Relaxed point defects in InLiMg14S16 (I4/mmm)

Each is one defect in a periodic cell, named by the atoms that it adds and removes. Nearby atoms may have rearranged, and its site needn't be the most stable one. Unless it was free, the lattice is the bulk crystal's, which may come from another functional.

S in place of one Mg atom (In2Li2Mg27S33, charge -2), loosely relaxed in r2SCAN:
64
Lattice="0 0 -10.4266 10.4441 0 0 0 -10.4441 0" pbc="T T T"
S 5.17 -7.999 -10.407
S 0 -7.889 -10.417
Mg 7.794 -7.907 -10.366
Mg 2.631 -7.748 -10.417
Mg 5.243 -0.041 -10.423
S 7.184 -5.57 -9.897
Mg 5.245 -7.865 -7.854
Mg 2.57 -5.232 -7.915
Mg 0.051 -2.655 -7.85
Mg 5.265 -2.649 -7.882
S 7.871 -2.639 -7.854
S 2.629 -7.852 -7.8
Mg 0.015 -7.81 -7.792
S 2.662 -2.611 -7.823
S 0.042 -0.008 -7.797
Mg 2.639 -0.008 -7.794
S 5.255 -0.036 -7.798
Mg 7.884 -0.037 -7.766
S 7.855 -7.941 -7.712
S 5.157 -5.257 -7.694
Mg 7.963 -5.263 -7.669
S 0.026 -5.233 -7.744
Mg 0.074 -5.207 -5.276
S 0.043 -2.601 -5.257
Li 0.046 -10.433 -5.224
S 2.71 -10.443 -5.214
Mg 2.581 -7.874 -5.203
S 5.251 -7.866 -5.177
Mg 7.918 -7.926 -5.178
S 0.028 -7.816 -5.204
S 2.651 -5.217 -5.198
In 5.205 -5.236 -5.189
S 7.845 -5.228 -5.204
Mg 2.598 -2.567 -5.228
S 5.27 -2.6 -5.229
Mg 7.935 -2.538 -5.244
Mg 5.252 -0.01 -5.211
S 7.802 -0.012 -5.209
S 0.141 -5.174 -2.845
Mg 7.89 -10.424 -2.652
Mg 7.954 -5.188 -2.721
Mg 0.057 -2.619 -2.655
S 7.865 -2.526 -2.697
S 0.048 -10.405 -2.647
Mg 2.649 -10.43 -2.636
S 5.264 -10.441 -2.623
S 2.656 -7.83 -2.608
S 7.857 -7.816 -2.578
Mg 0.04 -7.731 -2.609
S 5.307 -5.217 -2.633
S 2.687 -2.585 -2.632
Mg 5.281 -2.579 -2.584
Mg 5.253 -7.848 -2.523
Mg 2.6 -5.207 -2.528
S 8.824 -4.935 -0.515
Li 4.968 -5.118 -0.108
Mg 7.943 -2.651 -0.071
In 0.073 -10.384 -0.008
S 2.706 -10.441 -0.001
S 2.63 -5.214 -0.011
Mg 2.665 -2.68 -0.014
S 5.295 -2.571 -0.02
S 0.12 -2.418 -0.025
S 7.819 -0.022 -0.001

S in place of one Mg atom (In2Li2Mg27S33, charge -4), loosely relaxed in r2SCAN:
64
Lattice="0 0 -10.4266 10.4441 0 0 0 -10.4441 0" pbc="T T T"
Mg 2.581 -7.769 -10.385
Mg 7.879 -7.775 -10.414
Mg 10.442 -5.228 -10.422
Mg 7.823 -2.601 -10.412
In 0.019 -10.334 -10.305
Mg 5.291 -7.74 -7.905
Mg 7.894 -5.253 -7.874
Mg 2.572 -5.19 -7.888
Mg 5.222 -2.602 -7.878
Mg 2.779 -10.408 -7.832
Mg 7.628 -10.325 -7.832
S 0.718 -9.319 -7.763
S 7.734 -7.803 -7.824
S 2.885 -7.63 -7.829
S 0.01 -5.196 -7.813
S 5.238 -5.134 -7.803
Mg 0.007 -2.788 -7.836
S 7.752 -2.68 -7.801
S 2.6 -2.544 -7.83
S 5.206 -0.009 -7.8
S 9.881 -0.474 -7.508
Mg 2.459 -7.869 -5.324
Mg 7.92 -7.863 -5.251
S 2.691 -10.437 -5.185
Mg 5.193 -10.407 -5.171
Li 0.009 -10.261 -5.222
S 5.229 -7.811 -5.194
Mg 10.436 -5.251 -5.234
S 2.608 -5.171 -5.212
In 5.213 -5.211 -5.227
S 7.82 -5.194 -5.203
S 0.001 -2.747 -5.169
S 5.199 -2.576 -5.213
Mg 2.527 -2.538 -5.206
Mg 7.906 -2.515 -5.231
S 7.67 -10.416 -5.142
S 10.415 -7.711 -5.031
S 10.442 -0.03 -2.763
Mg 2.573 -10.397 -2.632
S 5.208 -10.427 -2.636
Mg 7.857 -10.402 -2.613
S 2.654 -7.784 -2.644
Mg 5.214 -7.811 -2.576
S 7.772 -7.791 -2.616
Mg 10.437 -7.811 -2.623
Mg 2.575 -5.201 -2.572
S 5.22 -5.168 -2.641
Mg 7.866 -5.204 -2.563
S 0.001 -5.134 -2.635
S 2.626 -2.593 -2.621
Mg 5.213 -2.566 -2.567
S 7.793 -2.594 -2.619
Mg 10.432 -2.574 -2.626
S 0.003 -7.622 -0.219
S 2.804 -10.416 -0.067
Mg 5.221 -10.394 -0.067
S 7.642 -10.425 -0.02
S 5.237 -7.801 -0.043
S 2.62 -5.163 -0.027
Li 5.215 -5.211 -0.011
S 7.821 -5.186 -0.012
S 10.436 -2.777 -0.036
Mg 2.614 -2.589 -0.031
S 5.216 -2.572 -0.014

S in place of one Mg atom (In2Li2Mg27S33, charge +1, atomic moments summing to 0.7 μB), loosely relaxed in r2SCAN:
64
Lattice="0 0 -10.4266 10.4441 0 0 0 -10.4441 0" pbc="T T T"
In 10.442 -0.006 -10.42
Mg 5.22 -7.861 -7.868
S 0.001 -5.228 -7.913
Mg 2.593 -5.221 -7.854
Mg 7.855 -5.228 -7.865
Mg 5.221 -2.606 -7.865
S 2.607 -7.822 -7.828
S 7.832 -7.827 -7.823
Mg 10.441 -7.844 -7.792
S 5.224 -5.233 -7.817
Mg 0 -2.619 -7.795
S 2.607 -2.621 -7.827
S 7.836 -2.628 -7.825
S -0.001 -0.008 -7.817
Mg 2.62 -0.002 -7.78
S 5.221 -0.01 -7.827
Mg 7.821 -0.006 -7.778
Mg 10.443 -5.231 -5.443
Mg 2.572 -7.894 -5.217
Mg 7.871 -7.894 -5.214
S 5.221 -7.832 -5.217
S 0 -7.725 -5.19
S 2.579 -5.232 -5.199
In 5.222 -5.23 -5.236
S 7.864 -5.234 -5.201
S 10.442 -2.738 -5.186
Mg 2.572 -2.571 -5.218
S 5.219 -2.633 -5.218
Mg 7.869 -2.572 -5.214
Li -0.001 -0.01 -5.219
S 2.658 -0.01 -5.218
Mg 5.222 -0.011 -5.22
S 7.785 -0.011 -5.218
Mg 2.627 -0.005 -2.659
Mg 7.817 -0.009 -2.656
Mg 5.223 -7.866 -2.575
Mg 10.443 -7.918 -2.643
S 2.606 -7.828 -2.608
S 7.838 -7.835 -2.607
Mg 2.661 -5.228 -2.608
S 5.217 -5.234 -2.637
Mg 7.777 -5.234 -2.606
Mg 0 -2.558 -2.642
S 2.605 -2.626 -2.608
Mg 5.223 -2.599 -2.572
S 7.841 -2.631 -2.603
S 0 -0.018 -2.612
S 5.221 -0.01 -2.607
S 0.002 -5.246 -2.36
S 0.014 -5.23 -0.202
S 10.442 -7.94 -0.009
Mg 2.649 -7.85 -0.004
S 5.221 -7.829 -0.009
Mg 7.795 -7.85 -0.002
S 2.42 -5.226 -0.044
Li 5.233 -5.231 -0.016
S 8.018 -5.246 -0.043
Mg 2.646 -2.615 -0.002
S 5.22 -2.63 -0.007
Mg 7.796 -2.627 -0.001
S 0.003 -2.508 -0.007
S 2.649 -0.011 -0.005
Mg 5.221 -0.009 -0.001
S 7.793 -0.017 -0.005

S in place of one Mg atom (In2Li2Mg27S33, charge -1, atomic moments summing to 0.7 μB), loosely relaxed in r2SCAN:
64
Lattice="0 0 -10.4266 10.4441 0 0 0 -10.4441 0" pbc="T T T"
Mg 7.798 -7.887 -10.408
Mg 7.82 -2.56 -10.387
S 5.238 -2.548 -10.42
Mg 5.215 -0.001 -10.423
S 7.799 0.001 -10.418
S 7.367 -5.229 -9.933
Mg 5.239 -7.835 -7.866
Mg 2.584 -5.219 -7.922
Mg 5.24 -2.607 -7.854
S 0.026 -10.434 -7.834
S 7.848 -7.862 -7.795
Mg 0.027 -7.788 -7.813
S 2.636 -7.839 -7.822
Mg 0.033 -2.645 -7.816
S 2.639 -2.601 -7.82
S 7.854 -2.577 -7.78
Mg 2.633 0 -7.791
S 5.247 -0.001 -7.808
S 0.027 -5.218 -7.737
S 5.218 -5.221 -7.746
Mg 7.866 0.001 -7.749
Mg 7.982 -5.214 -7.625
Mg 0.089 -5.222 -5.284
Li 0.048 -10.44 -5.224
Mg 2.586 -7.876 -5.217
Mg 7.916 -7.915 -5.201
S 0.023 -7.831 -5.228
S 5.262 -7.848 -5.204
S 2.677 -5.221 -5.224
In 5.216 -5.226 -5.216
S 7.857 -5.224 -5.197
S 0.026 -2.613 -5.231
Mg 2.586 -2.569 -5.218
S 5.267 -2.604 -5.202
Mg 7.921 -2.53 -5.192
S 2.699 0 -5.215
Mg 5.244 -0.002 -5.213
S 7.8 -0.001 -5.186
S 0.189 -5.227 -2.851
Mg 7.919 -5.243 -2.742
S 2.667 -7.852 -2.615
Mg 5.253 -7.856 -2.559
Mg 0.056 -7.796 -2.65
S 7.858 -7.843 -2.598
S 5.298 -5.225 -2.636
Mg 0.06 -2.661 -2.643
S 2.669 -2.594 -2.613
Mg 5.258 -2.591 -2.558
S 7.867 -2.631 -2.578
S 0.031 -0.004 -2.617
Mg 2.649 -0.001 -2.64
S 5.268 -0.004 -2.614
Mg 7.875 -0.007 -2.633
Mg 2.639 -5.224 -2.53
S 9.075 -5.26 -0.611
Li 4.984 -5.175 -0.094
S 2.654 -10.443 -0.001
S 5.234 -7.914 -0.002
S 10.435 -7.937 -0.015
Mg 2.635 -7.734 -0.005
S 2.635 -5.219 -0.013
Mg 2.617 -2.701 0
S 10.436 -2.497 -0.009
In 0.027 -0.005 -0.012

S in place of one Mg atom (In2Li2Mg27S33, charge -3, atomic moments summing to 0.6 μB), loosely relaxed in r2SCAN:
64
Lattice="0 0 -10.4266 10.4441 0 0 0 -10.4441 0" pbc="T T T"
Mg 7.863 -7.757 -10.417
Mg 2.609 -7.744 -10.408
Mg 0.002 -5.211 -10.411
Mg 7.819 -2.602 -10.403
In 0.037 -10.284 -10.336
S 0.691 -9.349 -7.871
Mg 5.284 -7.742 -7.907
Mg 7.892 -5.255 -7.868
Mg 2.575 -5.2 -7.885
Mg 5.22 -2.605 -7.869
Mg 2.778 -10.425 -7.812
Mg 7.623 -10.321 -7.802
S 7.732 -7.805 -7.83
S 2.871 -7.649 -7.849
S 0.013 -5.208 -7.822
S 5.236 -5.135 -7.794
Mg 0.01 -2.807 -7.81
S 7.75 -2.682 -7.795
S 2.597 -2.552 -7.828
S 5.208 -0.007 -7.81
S 9.868 -0.499 -7.518
Mg 2.476 -7.856 -5.328
Mg 7.917 -7.863 -5.257
S 2.667 -10.431 -5.197
Mg 5.186 -10.407 -5.166
Li 10.425 -10.304 -5.197
S 5.222 -7.81 -5.203
Mg 10.435 -5.265 -5.235
S 2.608 -5.176 -5.215
In 5.213 -5.212 -5.226
S 7.819 -5.199 -5.201
S 10.443 -2.748 -5.16
S 5.196 -2.578 -5.211
Mg 2.53 -2.544 -5.206
Mg 7.898 -2.525 -5.221
S 7.671 -10.419 -5.137
S 10.422 -7.741 -5.062
Mg 10.437 -7.793 -2.654
S 10.443 -0.022 -2.655
Mg 2.593 -10.395 -2.644
S 5.21 -10.424 -2.618
Mg 7.839 -10.397 -2.615
S 2.653 -7.786 -2.645
Mg 5.218 -7.807 -2.589
S 7.778 -7.79 -2.621
Mg 2.577 -5.198 -2.578
S 5.217 -5.169 -2.644
Mg 7.858 -5.202 -2.567
S 10.441 -5.141 -2.616
S 2.627 -2.587 -2.618
Mg 5.218 -2.568 -2.569
S 7.803 -2.588 -2.605
Mg 10.435 -2.586 -2.623
S 0 -7.669 -0.24
S 2.743 -10.415 -0.073
Mg 5.229 -10.395 -0.053
S 5.242 -7.821 -0.052
S 7.729 -10.414 -0.01
S 2.603 -5.151 -0.029
Li 5.221 -5.205 -0.007
S 7.846 -5.176 -0.014
S 0.001 -2.666 -0.017
Mg 2.629 -2.59 -0.028
S 5.222 -2.55 -0.01

S in place of one In atom (InLi2Mg28S33, charge +1), relaxed in r2SCAN:
64
Lattice="0 0 -10.4266 10.4441 0 0 0 -10.4441 0" pbc="T T T"
S 0.006 -8.014 -10.423
S 8.018 -0.006 -10.423
S 10.436 -10.438 -8.003
Mg 5.224 -7.84 -7.856
S 0.001 -5.225 -7.857
Mg 2.607 -5.219 -7.855
Mg 7.839 -5.222 -7.856
Mg 5.223 -2.607 -7.857
S 5.221 -0.002 -7.857
Mg 2.615 -10.442 -7.787
Mg 0.002 -7.828 -7.775
S 2.613 -7.834 -7.825
S 7.835 -7.833 -7.826
S 5.222 -5.222 -7.792
Mg 0.002 -2.617 -7.786
S 2.609 -2.605 -7.827
S 7.838 -2.61 -7.825
Mg 7.826 0.001 -7.777
Mg 2.576 -7.871 -5.216
Mg 7.872 -7.872 -5.214
S 0.002 -7.809 -5.215
S 5.225 -7.848 -5.217
Mg 0.004 -5.221 -5.217
S 2.602 -5.221 -5.22
In 5.224 -5.225 -5.217
S 7.849 -5.224 -5.216
S 0.001 -2.635 -5.219
Mg 2.574 -2.573 -5.217
S 5.222 -2.602 -5.221
Mg 7.873 -2.574 -5.215
Li 0.001 0 -5.21
S 2.638 0 -5.22
Mg 5.224 -0.002 -5.217
S 7.81 -0.002 -5.216
Mg 0.003 -7.833 -2.654
Mg -0.001 -2.618 -2.651
Mg 2.617 0.001 -2.652
Mg 7.834 -0.002 -2.654
S 2.612 -7.832 -2.607
Mg 5.226 -7.838 -2.581
S 7.84 -7.839 -2.603
S 0.001 -5.23 -2.578
Mg 2.607 -5.221 -2.58
S 5.225 -5.223 -2.641
Mg 7.84 -5.226 -2.58
S 2.609 -2.609 -2.604
Mg 5.221 -2.605 -2.579
S 7.831 -2.611 -2.606
S 5.229 0.001 -2.576
S 0.006 -0.005 -2.44
S 2.452 -10.439 -0.01
S 10.436 -10.427 -0.002
S 5.229 -7.92 -0.006
Mg 2.652 -7.802 -0.002
Mg 7.797 -7.799 -0.002
Mg 0.001 -5.191 -0.004
S 2.526 -5.225 -0.004
Li 5.223 -5.223 -0.003
S 7.921 -5.231 -0.005
Mg 7.802 -2.655 -0.003
Mg 2.644 -2.645 -0.002
S 5.224 -2.523 -0.005
S 10.438 -2.451 -0.01
Mg 5.2 -0.001 -0.003

Li in place of one S atom (In2Li3Mg28S31, charge +1), loosely relaxed in r2SCAN:
64
Lattice="0 0 -10.4266 10.4441 0 0 0 -10.4441 0" pbc="T T T"
S 5.161 -7.909 -10.411
Mg 7.856 -7.83 -10.419
Li 5.232 -5.311 -10.408
Mg 10.398 -5.252 -10.42
S 7.818 -5.208 -10.418
Mg 7.83 -2.594 -10.409
S 10.435 -2.644 -10.411
S 5.063 -2.403 -10.415
S 7.969 -0.005 -10.42
Mg 5.638 -10.332 -10.277
Mg 2.481 -2.957 -10.294
S 2.588 -7.861 -7.859
Mg 7.822 -5.215 -7.857
S 0.024 0 -7.875
S 5.17 -10.426 -7.827
Mg 7.891 -10.435 -7.806
Mg 5.201 -7.824 -7.836
S 7.796 -7.826 -7.81
Mg 10.402 -7.842 -7.8
Mg 2.563 -5.245 -7.826
S 5.174 -5.202 -7.777
S 10.427 -5.215 -7.813
S 2.572 -2.591 -7.834
Mg 5.18 -2.581 -7.832
S 7.774 -2.6 -7.811
Mg 10.384 -2.593 -7.775
Mg 2.58 -10.44 -7.726
S 2.668 -10.435 -5.3
Li 10.367 -10.432 -5.256
Mg 2.532 -7.829 -5.252
Mg 5.218 -10.425 -5.209
S 7.738 -10.432 -5.19
Mg 7.854 -7.865 -5.205
S 5.173 -7.822 -5.198
S 10.425 -7.775 -5.209
S 2.576 -5.19 -5.191
In 5.203 -5.21 -5.207
S 7.8 -5.203 -5.199
Mg 10.403 -5.212 -5.209
Mg 2.522 -2.566 -5.223
S 5.162 -2.585 -5.191
S 10.419 -2.645 -5.194
Mg 7.849 -2.55 -5.202
Mg 2.374 -10.29 -2.992
Mg 7.834 -10.423 -2.582
S 10.41 -10.425 -2.575
S 2.565 -7.842 -2.6
Mg 5.182 -7.821 -2.556
S 7.776 -7.817 -2.597
Mg 10.374 -7.81 -2.62
Mg 2.549 -5.223 -2.571
S 5.16 -5.2 -2.626
S 10.42 -5.196 -2.6
Mg 5.235 -2.633 -2.603
S 7.774 -2.594 -2.584
Mg 10.371 -2.586 -2.617
S 5.091 -10.413 -2.534
Mg 7.811 -5.213 -2.548
S 2.563 -2.5 -2.518
Li 3.595 -0.955 -1.039
S 0.01 -7.818 -0.002
Mg 2.607 -7.732 -0.007
S 2.582 -5.295 0.001
In 0.874 -0.024 -0.025

Li in place of one S atom (In2Li3Mg28S31, charge +3), loosely relaxed in r2SCAN:
64
Lattice="0 0 -10.4266 10.4441 0 0 0 -10.4441 0" pbc="T T T"
S 7.841 -10.43 -10.417
In 10.423 -10.44 -10.406
S 5.234 -7.827 -10.408
Mg 7.789 -7.793 -10.406
S 0.056 -7.737 -10.381
Li 5.391 -5.21 -10.411
S 7.72 -5.207 -10.422
S 0.079 -2.652 -10.415
S 5.171 -2.617 -10.416
Mg 7.741 -2.61 -10.415
Mg 2.665 -2.434 -10.413
S 2.623 -0.042 -10.419
Mg 5.267 -0.021 -10.413
Mg 2.847 -8.176 -10.282
Mg 10.029 -5.067 -10.306
S 0.039 -10.42 -7.869
S 2.635 -7.759 -7.87
S 0.07 -5.2 -7.888
S 2.622 -2.672 -7.874
S 5.218 -10.433 -7.822
Mg 0.006 -7.81 -7.757
Mg 5.273 -7.839 -7.826
S 7.859 -7.81 -7.813
S 5.188 -5.214 -7.807
Mg 7.811 -5.209 -7.822
Mg 0.003 -2.587 -7.755
Mg 5.247 -2.586 -7.839
S 7.852 -2.61 -7.825
Mg 7.828 -10.436 -7.747
Mg 2.641 -0.026 -7.735
Mg 2.629 -5.205 -7.642
S 2.67 -10.412 -5.188
Mg 5.251 -10.433 -5.204
S 7.806 -10.424 -5.193
Mg 2.594 -7.869 -5.228
Mg 7.88 -7.868 -5.215
S 5.21 -7.803 -5.188
S 0.039 -7.744 -5.214
Mg 0 -5.197 -5.248
S 2.593 -5.22 -5.249
In 5.285 -5.204 -5.226
S 7.881 -5.208 -5.194
S 0.036 -2.665 -5.189
S 5.216 -2.612 -5.201
Mg 2.587 -2.523 -5.232
Mg 7.897 -2.537 -5.207
Li 10.433 0.001 -5.211
Mg 2.742 -5.074 -2.927
Mg 10.334 -7.928 -2.756
S 5.222 -10.419 -2.58
Mg 7.821 -10.442 -2.643
Mg 5.27 -7.828 -2.556
S 7.846 -7.8 -2.586
S 5.201 -5.202 -2.62
Mg 7.814 -5.2 -2.572
Mg 0.008 -2.588 -2.633
Mg 5.262 -2.568 -2.562
S 7.859 -2.612 -2.582
Mg 2.652 -0.011 -2.647
S 0.041 -10.435 -2.526
S 2.643 -7.721 -2.477
S 0.111 -5.201 -2.456
S 2.632 -2.64 -2.547
Li 1.385 -6.464 -1.165

Li in place of one S atom (In2Li3Mg28S31, charge -1), loosely relaxed in r2SCAN:
64
Lattice="0 0 -10.4266 10.4441 0 0 0 -10.4441 0" pbc="T T T"
S 2.81 -10.375 -10.382
Mg 5.235 -10.42 -10.401
S 7.668 -10.427 -10.398
S 5.262 -7.801 -10.411
Mg 7.836 -7.787 -10.392
S 0.072 -7.63 -10.354
Mg 0.023 -5.206 -10.405
S 2.64 -5.183 -10.409
Li 5.261 -5.176 -10.408
S 7.861 -5.213 -10.402
S 0.014 -2.772 -10.411
Mg 2.657 -2.608 -10.401
S 5.231 -2.581 -10.406
Mg 7.8 -2.643 -10.409
Li 1.277 -9.178 -9.156
Mg 5.071 -7.84 -7.856
Mg 5.244 -2.607 -7.851
S 5.245 -10.433 -7.758
Mg 7.888 -10.414 -7.776
S 7.778 -7.804 -7.786
Mg 2.607 -5.352 -7.849
S 0.012 -5.197 -7.763
S 5.226 -5.22 -7.771
Mg 7.838 -5.2 -7.85
S 2.632 -2.645 -7.793
S 7.854 -2.591 -7.798
Mg 0.025 -2.549 -7.78
S 0.076 -10.351 -7.587
Mg 10.252 -7.698 -7.636
Mg 2.751 -0.179 -7.631
Mg 2.57 -7.874 -5.363
Li 0.015 -10.438 -5.207
S 2.727 -10.434 -5.175
Mg 5.258 -10.432 -5.175
S 7.779 -10.427 -5.203
Mg 7.872 -7.866 -5.182
S 5.228 -7.821 -5.205
S 0.016 -7.72 -5.173
Mg 0.013 -5.187 -5.181
S 2.623 -5.221 -5.207
In 5.234 -5.212 -5.202
S 7.844 -5.206 -5.192
S 0.016 -2.663 -5.202
Mg 2.579 -2.575 -5.187
S 5.237 -2.6 -5.198
Mg 7.897 -2.545 -5.195
S 0.017 -10.437 -2.816
S 2.64 -7.801 -2.653
Mg 2.612 -10.414 -2.61
S 5.237 -10.428 -2.606
Mg 7.844 -10.431 -2.638
Mg 0.033 -7.836 -2.602
Mg 5.252 -7.836 -2.569
S 7.859 -7.819 -2.582
S 0.019 -5.212 -2.61
Mg 2.609 -5.197 -2.565
S 5.237 -5.209 -2.635
Mg 0.017 -2.603 -2.639
S 2.634 -2.594 -2.591
S 7.845 -2.6 -2.593
Mg 7.865 -5.209 -2.536
Mg 5.24 -2.581 -2.538
Mg 2.802 -7.643 -0.177
In 10.31 -0.128 -0.174

Li in place of one S atom (In2Li3Mg28S31, charge +2, atomic moments summing to 0.4 μB), loosely relaxed in r2SCAN:
64
Lattice="0 0 -10.4266 10.4441 0 0 0 -10.4441 0" pbc="T T T"
S 5.179 -7.916 -10.413
Mg 7.83 -7.773 -10.42
Li 5.236 -5.303 -10.408
S 7.832 -5.206 -10.418
Mg 10.403 -5.247 -10.42
S 0.003 -2.637 -10.409
Mg 7.81 -2.641 -10.409
S 5.09 -2.4 -10.415
S 7.983 -0.005 -10.423
Mg 5.634 -10.328 -10.275
Mg 2.501 -2.962 -10.294
S 2.594 -7.881 -7.878
S 0.046 -0.001 -7.862
S 5.191 -10.428 -7.834
Mg 7.868 -10.436 -7.752
Mg 5.214 -7.819 -7.832
S 7.816 -7.835 -7.819
Mg 10.416 -7.814 -7.773
Mg 2.579 -5.248 -7.826
S 5.182 -5.203 -7.78
Mg 7.826 -5.215 -7.847
S 10.44 -5.216 -7.82
S 2.578 -2.573 -7.849
Mg 5.192 -2.589 -7.823
S 7.79 -2.591 -7.82
Mg 10.394 -2.621 -7.754
Mg 2.603 -10.44 -7.703
S 2.673 -10.438 -5.298
Li 10.379 -10.433 -5.251
Mg 2.547 -7.832 -5.254
Mg 5.225 -10.426 -5.211
S 7.753 -10.432 -5.189
Mg 7.858 -7.855 -5.204
S 5.179 -7.827 -5.199
S 10.437 -7.783 -5.208
S 2.584 -5.194 -5.191
In 5.215 -5.21 -5.207
S 7.816 -5.204 -5.199
Mg 10.416 -5.213 -5.208
Mg 2.539 -2.57 -5.225
S 5.171 -2.582 -5.192
Mg 7.854 -2.559 -5.204
S 10.432 -2.639 -5.194
Mg 2.398 -10.292 -3.001
Mg 7.816 -10.424 -2.628
S 10.425 -10.423 -2.586
S 2.57 -7.861 -2.576
Mg 5.194 -7.815 -2.564
S 7.79 -7.825 -2.589
Mg 10.383 -7.784 -2.644
Mg 2.564 -5.226 -2.573
S 5.167 -5.201 -2.623
Mg 7.816 -5.215 -2.558
S 10.433 -5.198 -2.592
Mg 5.252 -2.645 -2.618
S 7.789 -2.589 -2.577
Mg 10.381 -2.613 -2.637
S 5.123 -10.415 -2.526
S 2.563 -2.477 -2.497
Li 3.64 -0.981 -1.071
S 0.023 -7.826 -0.003
Mg 2.624 -7.699 -0.006
S 2.576 -5.286 -0.001
In 0.217 -0.01 -0.008

Mg in place of one S atom (In2Li2Mg29S31, charge +2), loosely relaxed in r2SCAN:
64
Lattice="0 0 -10.4266 10.4441 0 0 0 -10.4441 0" pbc="T T T"
S 5.162 -7.97 -10.417
Mg 7.876 -7.798 -10.423
Li 5.237 -5.377 -10.406
Mg 10.398 -5.268 -10.421
S 7.815 -5.209 -10.417
S 10.436 -2.661 -10.412
Mg 7.862 -2.623 -10.407
S 5.036 -2.321 -10.411
S 8.095 -0.016 -10.419
Mg 2.441 -3.034 -10.281
Mg 5.817 -10.316 -10.183
S 2.599 -7.868 -7.874
S 2.577 -2.599 -7.855
S 0.041 -0.006 -7.871
Mg 2.591 -10.441 -7.764
S 5.196 -10.431 -7.818
Mg 7.92 -10.439 -7.754
Mg 5.211 -7.821 -7.827
S 7.809 -7.835 -7.818
Mg 10.413 -7.832 -7.783
Mg 2.576 -5.261 -7.828
S 5.181 -5.203 -7.785
Mg 7.827 -5.218 -7.85
S 10.438 -5.22 -7.821
Mg 5.187 -2.59 -7.811
S 7.78 -2.595 -7.819
Mg 10.388 -2.612 -7.76
S 2.697 -0.004 -5.363
Li 10.337 -10.436 -5.282
Mg 2.546 -7.825 -5.281
Mg 2.531 -2.575 -5.258
Mg 5.229 -10.426 -5.225
S 7.74 -10.437 -5.18
Mg 7.858 -7.86 -5.204
S 5.176 -7.821 -5.196
S 10.436 -7.785 -5.206
S 2.578 -5.189 -5.185
In 5.211 -5.21 -5.206
S 7.804 -5.207 -5.197
Mg 10.406 -5.215 -5.21
S 5.16 -2.588 -5.187
Mg 7.85 -2.563 -5.199
S 10.431 -2.64 -5.19
Mg 2.241 -10.273 -3.143
Mg 7.824 -10.424 -2.6
S 10.368 -10.428 -2.59
S 2.564 -7.891 -2.601
Mg 5.19 -7.812 -2.569
S 7.775 -7.815 -2.591
Mg 10.363 -7.793 -2.632
Mg 2.552 -5.266 -2.583
S 5.144 -5.197 -2.616
Mg 7.804 -5.214 -2.554
S 10.434 -5.197 -2.592
Mg 5.227 -2.628 -2.607
S 7.767 -2.597 -2.569
Mg 10.358 -2.602 -2.627
S 5.116 -10.408 -2.536
S 2.561 -2.415 -2.479
Mg 3.454 -0.658 -0.862
S 0.02 -7.827 -0.002
Mg 2.599 -7.751 -0.005
S 2.607 -5.331 -0.02
In 0.625 -0.014 -0.016

Mg in place of one S atom (In2Li2Mg29S31, charge +4), loosely relaxed in r2SCAN:
64
Lattice="0 0 -10.4266 10.4441 0 0 0 -10.4441 0" pbc="T T T"
S 7.724 -5.225 -10.425
Li 6.457 -6.543 -9.091
S 10.387 -10.428 -7.928
S 2.515 -7.754 -7.908
S 7.774 -7.805 -7.855
S 0.033 -5.206 -7.938
S 5.071 -5.196 -7.944
S 2.553 -2.665 -7.924
Mg 5.158 -2.569 -7.864
S 7.767 -2.588 -7.867
S 5.14 -0.013 -7.873
Mg 7.758 -10.434 -7.784
Mg 10.381 -7.822 -7.791
Mg 10.4 -2.578 -7.8
Mg 2.533 -0.019 -7.787
Mg 4.974 -8.015 -7.704
Mg 8.014 -5.053 -7.71
Mg 2.524 -5.202 -7.648
In 5.18 -5.198 -5.271
S 5.147 -2.63 -5.254
S 2.606 -10.431 -5.236
S 7.708 -10.427 -5.238
Li 10.364 -10.433 -5.235
Mg 2.478 -7.882 -5.208
Mg 7.83 -7.883 -5.232
S 5.139 -7.773 -5.225
S 10.391 -7.736 -5.237
S 2.56 -5.209 -5.244
S 7.761 -5.208 -5.233
Mg 10.39 -5.2 -5.207
S 10.396 -2.667 -5.24
Mg 2.498 -2.539 -5.239
Mg 7.832 -2.52 -5.222
Mg 5.166 0.001 -5.218
Mg 2.506 -5.197 -2.839
Mg 2.557 -10.423 -2.685
Mg 10.393 -7.819 -2.689
Mg 10.376 -2.601 -2.678
Mg 7.761 0.001 -2.697
S 5.148 -10.41 -2.604
S 10.395 -10.429 -2.556
Mg 5.16 -7.837 -2.617
S 7.764 -7.794 -2.641
S 2.556 -7.732 -2.555
S 5.099 -5.201 -2.614
Mg 7.804 -5.203 -2.643
S 2.553 -2.665 -2.558
S 7.76 -2.621 -2.609
Mg 5.16 -2.539 -2.646
S 10.431 -5.211 -2.541
Mg 7.947 -7.956 -0.176
Mg 5.279 -5.025 -0.209
S 2.586 -10.419 -0.02
Mg 5.171 -10.409 -0.032
S 7.743 -10.441 -0.028
Mg 2.555 -8.015 -0.025
S 0.011 -7.738 -0.027
S 5.088 -7.706 -0.009
Mg 10.154 -5.202 -0.032
S 10.432 -2.674 -0.022
S 5.097 -2.614 -0.04
Mg 7.759 -2.583 -0.03
Mg 2.543 -2.38 -0.03
In 10.379 -0.008 -0.031
